Relaxed structures from a DFT study of InP (F-43m); in tension along [211]

They can include metastable forms, forms that only their symmetry keeps from distorting, and reference structures, such as a clean host or a free molecule. Many lattices were held, and may come from another functional.

The crystal (InP), relaxed in r2SCAN with its tensile strain held at 1% and its other strains free:
{"group": "Cm", "cell": {"a": 7.239, "b": 4.162, "c": 4.174, "beta": 124.65}, "sites": [["In", "2a", 0.0002, 0, 0.0013], ["P", "2a", 0.2498, 0, 0.7487]]}

The crystal (InP), relaxed in r2SCAN with its tensile strain held at 2.5% and its other strains free:
{"group": "Cm", "cell": {"a": 7.251, "b": 4.141, "c": 4.174, "beta": 123.77}, "sites": [["In", "2a", 0.0006, 0, 0.0032], ["P", "2a", 0.2494, 0, 0.7468]]}

The crystal (InP), relaxed in r2SCAN with its tensile strain held at 5% and its other strains free:
{"group": "Cm", "cell": {"a": 7.265, "b": 4.11, "c": 4.172, "beta": 122.26}, "sites": [["In", "2a", 0.0008, 0, 0.006], ["P", "2a", 0.2492, 0, 0.744]]}

The crystal (InP), relaxed in r2SCAN with its tensile strain held at 7.5% and its other strains free:
{"group": "Cm", "cell": {"a": 7.278, "b": 4.085, "c": 4.177, "beta": 120.81}, "sites": [["In", "2a", 0.499, 0.5, 0.9918], ["P", "2a", 0.251, 0.5, 0.2582]]}

The crystal (InP), relaxed in r2SCAN with its tensile strain held at 10% and its other strains free:
{"group": "Cm", "cell": {"a": 7.288, "b": 4.064, "c": 4.179, "beta": 119.31}, "sites": [["In", "2a", 0.4994, 0.5, 0.9904], ["P", "2a", 0.2506, 0.5, 0.2596]]}

The crystal (InP), relaxed in r2SCAN with its tensile strain held at 12.5% and its other strains free:
{"group": "Cm", "cell": {"a": 7.297, "b": 4.047, "c": 4.185, "beta": 117.86}, "sites": [["In", "2a", 0.4999, 0.5, 0.9896], ["P", "2a", 0.2501, 0.5, 0.2604]]}

The crystal (InP), relaxed in r2SCAN with its tensile strain held at 15% and its other strains free:
{"group": "Cm", "cell": {"a": 7.306, "b": 4.034, "c": 4.194, "beta": 116.42}, "sites": [["In", "2a", 0.0008, 0, 0.9896], ["P", "2a", 0.2492, 0.5, 0.2604]]}

The crystal (InP), relaxed in r2SCAN with its tensile strain held at 17.5% and its other strains free:
{"group": "Cm", "cell": {"a": 7.31, "b": 4.026, "c": 4.211, "beta": 115.04}, "sites": [["In", "2a", 0.0022, 0, 0.9908], ["P", "2a", 0.2478, 0.5, 0.2592]]}

The crystal (InP), relaxed in r2SCAN with its tensile strain held at 22.5% and its other strains free:
{"group": "Cm", "cell": {"a": 7.305, "b": 4.032, "c": 4.281, "beta": 112.63}, "sites": [["In", "2a", 0.0075, 0, 0.0015], ["P", "2a", 0.2425, 0.5, 0.2485]]}

The crystal (InP), relaxed in r2SCAN with its tensile strain held at 21.25% and its other strains free:
{"group": "Cm", "cell": {"a": 7.31, "b": 4.023, "c": 4.248, "beta": 113.08}, "sites": [["In", "2a", 0.0055, 0, 0.9963], ["P", "2a", 0.2445, 0.5, 0.2537]]}

The crystal (InP), relaxed in r2SCAN with its tensile strain held at 20% and its other strains free:
{"group": "Cm", "cell": {"a": 7.311, "b": 4.023, "c": 4.238, "beta": 113.76}, "sites": [["In", "2a", 0.0043, 0, 0.9945], ["P", "2a", 0.2457, 0.5, 0.2555]]}

The crystal (InP), relaxed in PBEsol with its tensile strain held at 1% and its other strains free:
{"group": "Cm", "cell": {"a": 7.206, "b": 4.143, "c": 4.155, "beta": 124.65}, "sites": [["In", "2a", 0.0002, 0, 0.0014], ["P", "2a", 0.2498, 0, 0.7486]]}

The crystal (InP), relaxed in PBEsol with its tensile strain held at 2.5% and its other strains free:
{"group": "Cm", "cell": {"a": 7.214, "b": 4.121, "c": 4.153, "beta": 123.75}, "sites": [["In", "2a", 0.0005, 0, 0.0034], ["P", "2a", 0.2495, 0, 0.7466]]}

The crystal (InP), relaxed in PBEsol with its tensile strain held at 5% and its other strains free:
{"group": "Cm", "cell": {"a": 7.229, "b": 4.09, "c": 4.154, "beta": 122.26}, "sites": [["In", "2a", 0.4991, 0.5, 0.9937], ["P", "2a", 0.2509, 0.5, 0.2563]]}

The crystal (InP), relaxed in PBEsol with its tensile strain held at 7.5% and its other strains free:
{"group": "Cm", "cell": {"a": 7.245, "b": 4.062, "c": 4.152, "beta": 120.76}, "sites": [["In", "2a", 0.001, 0, 0.0086], ["P", "2a", 0.249, 0, 0.7414]]}

The crystal (InP), relaxed in PBEsol with its tensile strain held at 10% and its other strains free:
{"group": "Cm", "cell": {"a": 7.261, "b": 4.039, "c": 4.153, "beta": 119.27}, "sites": [["In", "2a", 0.0007, 0, 0.0102], ["P", "2a", 0.2493, 0, 0.7398]]}

The crystal (InP), relaxed in PBEsol with its tensile strain held at 12.5% and its other strains free:
{"group": "Cm", "cell": {"a": 7.268, "b": 4.021, "c": 4.158, "beta": 117.8}, "sites": [["In", "2a", 0.4997, 0.5, 0.9885], ["P", "2a", 0.2503, 0.5, 0.2615]]}

The crystal (InP), relaxed in PBEsol with its tensile strain held at 15% and its other strains free:
{"group": "Cm", "cell": {"a": 7.266, "b": 4.008, "c": 4.169, "beta": 116.34}, "sites": [["In", "2a", 0.0005, 0, 0.9878], ["P", "2a", 0.2495, 0.5, 0.2622]]}

The crystal (InP), relaxed in PBEsol with its tensile strain held at 17.5% and its other strains free:
{"group": "Cm", "cell": {"a": 7.278, "b": 3.994, "c": 4.176, "beta": 114.89}, "sites": [["In", "2a", 0.0016, 0, 0.9884], ["P", "2a", 0.2484, 0.5, 0.2616]]}

The crystal (InP), relaxed in PBEsol with its tensile strain held at 22.5% and its other strains free:
{"group": "Cm", "cell": {"a": 7.285, "b": 3.978, "c": 4.205, "beta": 112.05}, "sites": [["In", "2a", 0.0054, 0, 0.9927], ["P", "2a", 0.2446, 0.5, 0.2573]]}

The crystal (InP), relaxed in PBEsol with its tensile strain held at 25% and its other strains free:
{"group": "Cm", "cell": {"a": 7.276, "b": 4.0, "c": 4.261, "beta": 111.05}, "sites": [["In", "2a", 0.0093, 0, 0.0025], ["P", "2a", 0.2407, 0.5, 0.2475]]}

The crystal (InP), relaxed in PBEsol with its tensile strain held at 20% and its other strains free:
{"group": "Cm", "cell": {"a": 7.281, "b": 3.985, "c": 4.192, "beta": 113.49}, "sites": [["In", "2a", 0.0033, 0, 0.9901], ["P", "2a", 0.2467, 0.5, 0.2599]]}

The crystal (InP), relaxed in RPBE with its tensile strain held at 1% and its other strains free:
{"group": "Cm", "cell": {"a": 7.375, "b": 4.241, "c": 4.254, "beta": 124.67}, "sites": [["In", "2a", 0.4998, 0.5, 0.9988], ["P", "2a", 0.2502, 0.5, 0.2512]]}

The crystal (InP), relaxed in RPBE with its tensile strain held at 2.5% and its other strains free:
{"group": "Cm", "cell": {"a": 7.387, "b": 4.222, "c": 4.256, "beta": 123.81}, "sites": [["In", "2a", 0.4995, 0.5, 0.9972], ["P", "2a", 0.2505, 0.5, 0.2528]]}

The crystal (InP), relaxed in RPBE with its tensile strain held at 5% and its other strains free:
{"group": "Cm", "cell": {"a": 7.403, "b": 4.195, "c": 4.259, "beta": 122.36}, "sites": [["In", "2a", 0.4993, 0.5, 0.9949], ["P", "2a", 0.2507, 0.5, 0.2551]]}

The crystal (InP), relaxed in RPBE with its tensile strain held at 7.5% and its other strains free:
{"group": "Cm", "cell": {"a": 7.417, "b": 4.171, "c": 4.265, "beta": 120.93}, "sites": [["In", "2a", 0.4993, 0.5, 0.9931], ["P", "2a", 0.2507, 0.5, 0.2569]]}

The crystal (InP), relaxed in RPBE with its tensile strain held at 10% and its other strains free:
{"group": "Cm", "cell": {"a": 7.431, "b": 4.153, "c": 4.272, "beta": 119.5}, "sites": [["In", "2a", 0.4997, 0.5, 0.9923], ["P", "2a", 0.2503, 0.5, 0.2577]]}

The crystal (InP), relaxed in RPBE with its tensile strain held at 12.5% and its other strains free:
{"group": "Cm", "cell": {"a": 7.438, "b": 4.139, "c": 4.288, "beta": 118.13}, "sites": [["In", "2a", 0.0004, 0, 0.9923], ["P", "2a", 0.2496, 0.5, 0.2577]]}

The crystal (InP), relaxed in RPBE with its tensile strain held at 15% and its other strains free:
{"group": "Cm", "cell": {"a": 7.444, "b": 4.13, "c": 4.305, "beta": 116.77}, "sites": [["In", "2a", 0.0015, 0, 0.9932], ["P", "2a", 0.2485, 0.5, 0.2568]]}

The crystal (InP), relaxed in RPBE with its tensile strain held at 20% and its other strains free:
{"group": "Cm", "cell": {"a": 7.439, "b": 4.131, "c": 4.384, "beta": 114.47}, "sites": [["In", "2a", 0.0062, 0, 0.0027], ["P", "2a", 0.2438, 0.5, 0.2473]]}

The crystal (InP), relaxed in RPBE with its tensile strain held at 18.75% and its other strains free:
{"group": "Cm", "cell": {"a": 7.443, "b": 4.128, "c": 4.36, "beta": 115.0}, "sites": [["In", "2a", 0.0047, 0, 0.9994], ["P", "2a", 0.2453, 0.5, 0.2506]]}

The crystal (InP), relaxed in RPBE with its tensile strain held at 17.5% and its other strains free:
{"group": "Cm", "cell": {"a": 7.448, "b": 4.127, "c": 4.342, "beta": 115.62}, "sites": [["In", "2a", 0.0035, 0, 0.9971], ["P", "2a", 0.2465, 0.5, 0.2529]]}
